Relaxed structures: KLiMgO2

In KLiMgO2, one Li atom in 6 was replaced by Be or Cd. All runs used one cell of 30 atoms, in which the atoms and the lattice relaxed.

KLiMgO2 (C2/m), relaxed in LDA (VASP):
{"group": "C2/m", "cell": {"a": 10.68, "b": 3.306, "c": 8.106, "beta": 120.81}, "sites": [["K", "4i", 0.1598, 0, 0.1315], ["Li", "4i", 0.1629, 0.5, 0.4445], ["Mg", "4i", 0.0429, 0, 0.6835], ["O", "4i", 0.0411, 0.5, 0.8089], ["O", "4i", 0.1569, 0, 0.5564]]}

KLiMgO2 (C2/m), relaxed in SOGGA (VASP):
{"group": "C2/m", "cell": {"a": 10.829, "b": 3.35, "c": 8.234, "beta": 120.35}, "sites": [["K", "4i", 0.161, 0, 0.1315], ["Li", "4i", 0.163, 0.5, 0.4459], ["Mg", "4i", 0.0416, 0, 0.6815], ["O", "4i", 0.0402, 0.5, 0.8062], ["O", "4i", 0.1563, 0, 0.5558]]}

KLiMgO2 (C2/m), relaxed in r2SCAN+rVV10 (our DFT code):
{"group": "C2/m", "cell": {"a": 10.777, "b": 3.337, "c": 8.218, "beta": 120.32}, "sites": [["K", "4i", 0.1604, 0, 0.131], ["Li", "4i", 0.1636, 0.5, 0.4466], ["Mg", "4i", 0.0415, 0, 0.6813], ["O", "4i", 0.0405, 0.5, 0.8057], ["O", "4i", 0.156, 0, 0.5553]]}

KLiMgO2 (C2/m), relaxed in MS1 (VASP):
{"group": "C2/m", "cell": {"a": 10.827, "b": 3.357, "c": 8.314, "beta": 119.49}, "sites": [["K", "4i", 0.1615, 0, 0.1304], ["Li", "4i", 0.166, 0.5, 0.4498], ["Mg", "4i", 0.0392, 0, 0.6783], ["O", "4i", 0.0389, 0.5, 0.8014], ["O", "4i", 0.1553, 0, 0.5534]]}

Be substituting for Li in KLiMgO2 (C2/m), 1 in 6, relaxed in r2SCAN (our DFT code):
30
Lattice="5.361 -5.0018 0.1133 5.361 5.0018 0.1133 -3.9656 0 7.3594" pbc="T T T"
K 1.271 0 1.032
K 6.494 -1.693 1.151
K 6.494 1.693 1.151
O 4.199 0 1.571
O 4.297 -3.282 1.689
O 4.297 3.282 1.689
Mg 3.676 -1.619 2.524
Mg 9.054 0 2.498
Mg 3.676 1.619 2.524
Li 5.317 -3.304 3.441
O 1.888 -1.467 3.413
O 1.888 1.467 3.413
Li 5.317 3.304 3.441
Li 5.416 0 3.515
O 7.363 0 3.506
O -0.371 0 4.064
Be 1.34 0 4.13
Li 1.438 -3.297 4.15
O 4.816 -1.637 4.213
O 4.816 1.637 4.213
Li 1.438 3.297 4.15
Mg -2.181 0 4.929
Mg 3.078 -1.598 5.158
Mg 3.078 1.598 5.158
O 2.019 0 5.628
O 2.584 -3.336 5.919
O 2.584 3.336 5.919
K 0.122 -1.71 6.517
K 0.122 1.71 6.517
K 5.819 0 6.568

Be substituting for Li in KLiMgO2 (C2/m), 1 in 6, relaxed in PBEsol (our DFT code):
30
Lattice="5.3643 -5.0101 0.1127 5.3643 5.0101 0.1127 -3.9684 0 7.3381" pbc="T T T"
K 1.262 0 1.032
K 6.492 -1.694 1.136
K 6.492 1.694 1.136
O 4.226 0 1.558
O 4.305 -3.291 1.668
O 4.305 3.291 1.668
Mg 3.675 -1.622 2.504
Mg 9.055 0 2.485
Mg 3.675 1.622 2.504
Li 5.32 -3.313 3.433
O 1.887 -1.465 3.408
O 1.887 1.465 3.408
Li 5.32 3.313 3.433
Li 5.415 0 3.493
O 7.363 0 3.497
Li 1.437 -3.306 4.14
O -0.364 0 4.071
Be 1.349 0 4.124
Li 1.437 3.306 4.14
O 4.824 -1.642 4.204
O 4.824 1.642 4.204
Mg -2.185 0 4.93
Mg 3.082 -1.609 5.144
Mg 3.082 1.609 5.144
O 2.041 0 5.637
O 2.572 -3.341 5.918
O 2.572 3.341 5.918
K 0.127 -1.704 6.487
K 5.797 0 6.543
K 0.127 1.704 6.487

Be substituting for Li in KLiMgO2 (C2/m), 1 in 6, relaxed in LDA (VASP):
30
Lattice="5.3028 -4.9374 0.0869 5.3028 4.9374 0.0869 -3.9546 0 7.1587" pbc="T T T"
K 1.236 0 0.968
K 6.404 -1.666 1.064
K 6.404 1.666 1.064
O 4.172 0 1.485
O 4.251 -3.241 1.57
O 4.251 3.241 1.57
Mg 3.613 -1.605 2.41
Mg 8.935 0 2.356
Mg 3.613 1.605 2.41
Li 5.251 -3.261 3.299
O 1.851 -1.449 3.308
Li 5.336 0 3.345
O 1.851 1.449 3.308
Li 5.251 3.261 3.299
O 7.261 0 3.36
Li 1.402 -3.257 4.039
O -0.382 0 3.961
Be 1.309 0 4.017
Li 1.402 3.257 4.039
O 4.755 -1.62 4.086
O 4.755 1.62 4.086
Mg -2.173 0 4.822
Mg 3.035 -1.582 5.023
Mg 3.035 1.582 5.023
O 1.994 0 5.518
O 2.525 -3.295 5.785
O 2.525 3.295 5.785
K 0.1 -1.689 6.324
K 5.703 0 6.339
K 0.1 1.689 6.324

Be substituting for Li in KLiMgO2 (C2/m), 1 in 6, relaxed in SOGGA (VASP):
30
Lattice="5.3656 -5.0093 0.1085 5.3656 5.0093 0.1085 -3.9749 0 7.3175" pbc="T T T"
K 1.261 0 1.02
K 6.495 -1.692 1.126
K 6.495 1.692 1.126
O 4.228 0 1.555
O 4.301 -3.289 1.653
O 4.301 3.289 1.653
Mg 3.672 -1.623 2.494
Mg 9.055 0 2.467
Mg 3.672 1.623 2.494
Li 5.318 -3.311 3.415
O 1.886 -1.466 3.397
O 1.886 1.466 3.397
Li 5.318 3.311 3.415
Li 5.411 0 3.461
O 7.364 0 3.476
Li 1.437 -3.305 4.13
O -0.368 0 4.06
Be 1.347 0 4.113
Li 1.437 3.305 4.13
O 4.822 -1.642 4.193
O 4.822 1.642 4.193
Mg -2.187 0 4.916
Mg 3.08 -1.608 5.13
Mg 3.08 1.608 5.13
O 2.042 0 5.629
O 2.571 -3.342 5.902
O 2.571 3.342 5.902
K 0.12 -1.706 6.467
K 5.787 0 6.508
K 0.12 1.706 6.467

Be substituting for Li in KLiMgO2 (C2/m), 1 in 6, relaxed in r2SCAN+rVV10 (our DFT code):
30
Lattice="5.3537 -4.9812 0.1013 5.3537 4.9812 0.1013 -3.9752 0 7.287" pbc="T T T"
K 1.267 0 1
K 6.478 -1.687 1.115
K 6.478 1.687 1.115
O 4.189 0 1.534
O 4.288 -3.267 1.64
O 4.288 3.267 1.64
Mg 9.03 0 2.434
Mg 3.66 -1.615 2.482
Mg 3.66 1.615 2.482
Li 5.304 -3.29 3.384
O 1.877 -1.464 3.371
O 7.344 0 3.447
O 1.877 1.464 3.371
Li 5.304 3.29 3.384
Li 5.4 0 3.451
O -0.379 0 4.024
Li 1.429 -3.283 4.109
Be 1.329 0 4.088
Li 1.429 3.283 4.109
O 4.804 -1.631 4.166
O 4.804 1.631 4.166
Mg -2.183 0 4.889
Mg 3.07 -1.588 5.113
Mg 3.07 1.588 5.113
O 2.006 0 5.587
O 2.575 -3.323 5.874
O 2.575 3.323 5.874
K 0.107 -1.707 6.45
K 5.798 0 6.48
K 0.107 1.707 6.45

Be substituting for Li in KLiMgO2 (C2/m), 1 in 6, relaxed in HSE06 (VASP):
30
Lattice="5.3476 -5.0194 0.1307 5.3476 5.0194 0.1307 -3.9337 0 7.4423" pbc="T T T"
K 1.274 0 1.069
K 6.498 -1.697 1.211
K 6.498 1.697 1.211
O 4.192 0 1.615
O 4.29 -3.295 1.751
O 4.29 3.295 1.751
Mg 3.683 -1.62 2.576
Mg 9.053 0 2.585
Mg 3.683 1.62 2.576
Li 5.314 -3.314 3.511
O 1.896 -1.469 3.464
O 1.896 1.469 3.464
Li 5.314 3.314 3.511
Li 5.415 0 3.591
O 7.357 0 3.578
O -0.36 0 4.111
Li 1.442 -3.313 4.202
Be 1.353 0 4.178
Li 1.442 3.313 4.202
O 4.813 -1.64 4.271
O 4.813 1.64 4.271
Mg -2.174 0 4.973
Mg 3.074 -1.612 5.205
Mg 3.074 1.612 5.205
O 2.041 0 5.675
O 2.583 -3.348 5.97
O 2.583 3.348 5.97
K 0.141 -1.71 6.595
K 0.141 1.71 6.595
K 5.802 0 6.667

Cd substituting for Li in KLiMgO2 (C2/m), 1 in 6, relaxed in r2SCAN (our DFT code):
30
Lattice="5.6327 -5.0653 0.0234 5.6327 5.0653 0.0234 -4.2946 0 7.245" pbc="T T T"
K 6.821 -1.664 0.917
K 6.821 1.664 0.917
K 1.268 0 0.993
O 4.329 0 1.434
O 4.342 -3.37 1.452
O 4.342 3.37 1.452
Mg 3.833 -1.674 2.333
Mg 9.323 0 2.27
Mg 3.833 1.674 2.333
Li 5.433 -3.385 3.18
O 2.06 -1.727 3.206
O 7.561 0 3.244
O 2.06 1.727 3.206
Li 5.433 3.385 3.18
Li 5.577 0 3.285
O -0.832 0 3.877
Li 1.408 -3.334 3.977
O 5.031 -1.723 3.978
O 5.031 1.723 3.978
Li 1.408 3.334 3.977
Cd 1.313 0 4.451
Mg -2.52 0 4.876
Mg 3.305 -1.73 4.957
Mg 3.305 1.73 4.957
O 2.683 -3.382 5.828
O 2.683 3.382 5.828
O 3.224 0 5.986
K 5.858 0 6.314
K -0.185 -1.874 6.496
K -0.185 1.874 6.496

Cd substituting for Li in KLiMgO2 (C2/m), 1 in 6, relaxed in PBEsol (our DFT code):
30
Lattice="5.6344 -5.08 0.0154 5.6344 5.08 0.0154 -4.3061 0 7.2171" pbc="T T T"
K 6.838 -1.677 0.918
K 6.838 1.677 0.918
K 1.26 0 0.956
O 4.344 -3.381 1.428
O 4.337 0 1.409
O 4.344 3.381 1.428
Mg 9.326 0 2.248
Mg 3.828 -1.679 2.305
Mg 3.828 1.679 2.305
Li 5.431 -3.389 3.161
O 2.046 -1.754 3.172
O 7.559 0 3.224
O 2.046 1.754 3.172
Li 5.431 3.389 3.161
Li 5.567 0 3.254
O -0.822 0 3.886
Li 1.399 -3.354 3.97
O 5.027 -1.723 3.964
O 5.027 1.723 3.964
Li 1.399 3.354 3.97
Cd 1.339 0 4.364
Mg 3.295 -1.746 4.941
Mg -2.525 0 4.876
Mg 3.295 1.746 4.941
O 2.675 -3.395 5.823
O 2.675 3.395 5.823
O 3.153 0 5.957
K 5.804 0 6.279
K -0.161 -1.841 6.452
K -0.161 1.841 6.452

Cd substituting for Li in KLiMgO2 (C2/m), 1 in 6, relaxed in LDA (VASP):
30
Lattice="5.5518 -5.0037 -0.0017 5.5518 5.0037 -0.0017 -4.2645 0 7.0758" pbc="T T T"
K 6.707 -1.65 0.878
K 1.229 0 0.94
K 6.707 1.65 0.878
O 4.295 -3.333 1.365
O 4.275 0 1.351
O 4.295 3.333 1.365
Mg 9.174 0 2.149
Mg 3.761 -1.66 2.235
Mg 3.761 1.66 2.235
Li 5.37 -3.342 3.056
O 1.997 -1.724 3.089
O 7.43 0 3.116
O 1.997 1.724 3.089
Li 5.37 3.342 3.056
Li 5.479 0 3.15
O -0.831 0 3.805
Li 1.364 -3.302 3.9
O 4.947 -1.701 3.872
O 4.947 1.701 3.872
Li 1.364 3.302 3.9
Cd 1.294 0 4.322
Mg 3.238 -1.713 4.839
Mg -2.508 0 4.783
Mg 3.238 1.713 4.839
O 2.596 -3.341 5.699
O 2.596 3.341 5.699
O 3.141 0 5.868
K 5.731 0 6.128
K -0.188 -1.838 6.304
K -0.188 1.838 6.304

Cd substituting for Li in KLiMgO2 (C2/m), 1 in 6, relaxed in SOGGA (VASP):
30
Lattice="5.6288 -5.0796 0.0126 5.6288 5.0796 0.0126 -4.3054 0 7.2113" pbc="T T T"
K 6.832 -1.677 0.921
K 6.832 1.677 0.921
K 1.257 0 0.955
O 4.342 -3.383 1.424
O 4.335 0 1.411
O 4.342 3.383 1.424
Mg 9.317 0 2.243
Mg 3.823 -1.681 2.301
Mg 3.823 1.681 2.301
Li 5.435 -3.389 3.151
O 2.04 -1.759 3.16
Li 5.557 0 3.24
O 7.55 0 3.213
O 2.04 1.759 3.16
Li 5.435 3.389 3.151
O -0.824 0 3.889
Li 1.396 -3.356 3.977
O 5.019 -1.724 3.962
O 5.019 1.724 3.962
Li 1.396 3.356 3.977
Cd 1.341 0 4.358
Mg 3.288 -1.749 4.934
Mg -2.528 0 4.871
Mg 3.288 1.749 4.934
O 2.654 -3.395 5.809
O 2.654 3.395 5.809
O 3.143 0 5.947
K 5.796 0 6.263
K -0.16 -1.843 6.44
K -0.16 1.843 6.44

Cd substituting for Li in KLiMgO2 (C2/m), 1 in 6, relaxed in r2SCAN+rVV10 (our DFT code):
30
Lattice="5.6079 -5.0466 0.0166 5.6079 5.0466 0.0166 -4.2842 0 7.1996" pbc="T T T"
K 6.782 -1.659 0.907
K 6.782 1.659 0.907
K 1.257 0 0.982
O 4.33 -3.359 1.428
O 4.313 0 1.411
O 4.33 3.359 1.428
Mg 9.277 0 2.235
Mg 3.81 -1.67 2.306
Mg 3.81 1.67 2.306
Li 5.417 -3.373 3.143
Li 5.417 3.373 3.143
O 2.039 -1.722 3.173
Li 5.546 0 3.247
O 7.52 0 3.208
O 2.039 1.722 3.173
O -0.831 0 3.857
Li 1.395 -3.323 3.957
O 5.007 -1.718 3.95
O 5.007 1.718 3.95
Li 1.395 3.323 3.957
Cd 1.303 0 4.427
Mg 3.286 -1.724 4.927
Mg -2.515 0 4.851
Mg 3.286 1.724 4.927
O 2.652 -3.368 5.794
O 2.652 3.368 5.794
O 3.211 0 5.959
K 5.83 0 6.263
K -0.186 -1.873 6.441
K -0.186 1.873 6.441

Cd substituting for Li in KLiMgO2 (C2/m), 1 in 6, relaxed in HSE06 (VASP):
30
Lattice="5.6585 -5.0806 0.0314 5.6585 5.0806 0.0314 -4.3041 0 7.2771" pbc="T T T"
K 6.867 -1.67 0.929
K 6.867 1.67 0.929
K 1.276 0 0.995
O 4.353 -3.379 1.481
O 4.355 0 1.462
O 4.353 3.379 1.481
Mg 9.37 0 2.306
Mg 3.862 -1.674 2.358
Mg 3.862 1.674 2.358
Li 5.427 -3.396 3.214
O 2.095 -1.735 3.239
O 2.095 1.735 3.239
Li 5.427 3.396 3.214
Li 5.609 0 3.312
O 7.605 0 3.278
O -0.832 0 3.894
Li 1.421 -3.343 3.984
O 5.063 -1.727 4.003
O 5.063 1.727 4.003
Li 1.421 3.343 3.984
Cd 1.331 0 4.45
Mg -2.524 0 4.896
Mg 3.33 -1.745 4.979
Mg 3.33 1.745 4.979
O 2.728 -3.396 5.862
O 2.728 3.396 5.862
O 3.22 0 5.983
K 5.87 0 6.336
K -0.189 -1.864 6.542
K -0.189 1.864 6.542
